Relaxed structures from a DFT study of the aqueous cleavage of the Si-O bond of Si(OSiH3)2(SiH3)-OSiH3 (a cluster model of silicon's native oxide) by HF2⁻; 3 further explicit waters

They can include metastable forms and fragments. Learned potentials proposed many of the starting structures.

The reactants' complex (2 F, 19 H, 6 O and 5 Si atoms, charge -1, singlet), relaxed in B3LYP-D4 in a continuum of water:
32
pbc="F F F"
Si 1.733 2.866 0.494
O 1.179 1.333 0.183
Si 0.475 0.411 -0.979
Si 1.241 0.994 -3.11
O 0.838 -1.146 -0.619
Si 2.149 -2.118 -0.307
O -1.135 0.555 -0.851
Si -2.62 0.82 -1.516
F -3.255 -0.738 1.322
F -2.132 0.811 2.568
O -1.565 -2.573 0.357
O 0.434 0.129 2.797
O 0.072 -2.647 2.669
H 2.704 2.771 1.604
H 0.595 3.733 0.878
H 2.386 3.401 -0.725
H 0.901 2.41 -3.404
H 2.715 0.823 -3.181
H 0.598 0.119 -4.124
H 2.807 -1.686 0.946
H 3.105 -2.01 -1.434
H 1.653 -3.505 -0.188
H -3.311 -0.469 -1.737
H -3.404 1.689 -0.613
H -2.433 1.503 -2.821
H -2.699 0.038 1.939
H -0.887 -2.071 -0.128
H -2.204 -1.89 0.672
H -0.51 0.414 2.722
H 0.84 0.432 1.967
H 0.251 -1.681 2.73
H -0.52 -2.72 1.889

The products' complex (2 F, 19 H, 6 O and 5 Si atoms, charge -1, singlet), relaxed in B3LYP-D4 in a continuum of water:
32
pbc="F F F"
Si -2.794 0.289 -0.685
O -1.3 0.342 0.036
Si 0.021 1.353 -0.251
Si 0.199 3.456 0.768
O 1.136 0.771 -1.345
Si 1.33 0.914 -2.973
O -1 -1.56 1.91
Si -0.285 -1.143 3.346
F -0.881 2.159 -1.54
F 0.883 0.58 1.051
O 0.572 -3.056 0.094
O -0.343 -2.559 -2.449
O 2.733 -1.346 0.502
H -3.538 -0.784 0.018
H -3.524 1.567 -0.523
H -2.689 -0.064 -2.12
H -1.159 3.995 1.066
H 0.968 3.48 2.044
H 0.848 4.431 -0.155
H 0.171 0.361 -3.715
H 1.536 2.328 -3.373
H 2.54 0.135 -3.332
H 1.189 -1.299 3.302
H -0.626 0.25 3.724
H -0.823 -2.08 4.362
H -0.034 -2.683 -1.518
H 1.398 -2.531 0.209
H -0.71 -1.664 -2.477
H -0.042 -2.653 0.744
H -1.067 -0.839 1.23
H 2.132 -0.596 0.7
H 3.157 -1.552 1.349

An intermediate (2 F, 19 H, 6 O and 5 Si atoms, charge -1, singlet), relaxed in B3LYP-D4 in a continuum of water:
32
pbc="F F F"
Si -0.559 -3.395 -1.747
O -0.184 -1.822 -1.452
Si -0.865 -0.615 -0.508
Si -2.631 0.737 -1.256
O -0.356 -0.571 1.102
Si -1.076 -1.179 2.463
O 0.387 0.528 -0.995
Si 1.664 0.341 -2.008
F -2.163 -1.765 -0.024
F -1.573 2.768 1.905
O 2.628 2.604 1.655
O 2.316 -0.103 1.67
O 0.267 2.857 0.333
H -1.887 -3.538 -2.393
H -0.523 -4.216 -0.511
H 0.475 -3.909 -2.681
H -3.672 0.923 -0.205
H -2.238 2.098 -1.722
H -3.316 0.077 -2.407
H -0.265 -0.684 3.603
H -1.061 -2.66 2.49
H -2.463 -0.684 2.621
H 2.62 -0.698 -1.543
H 1.242 0.011 -3.393
H 2.384 1.641 -2.042
H -0.796 2.791 1.248
H 3.374 2.848 1.086
H 2.609 1.613 1.647
H 1.387 -0.248 1.373
H 2.861 -0.617 1.056
H 1.128 2.855 0.827
H 0.288 2.011 -0.191
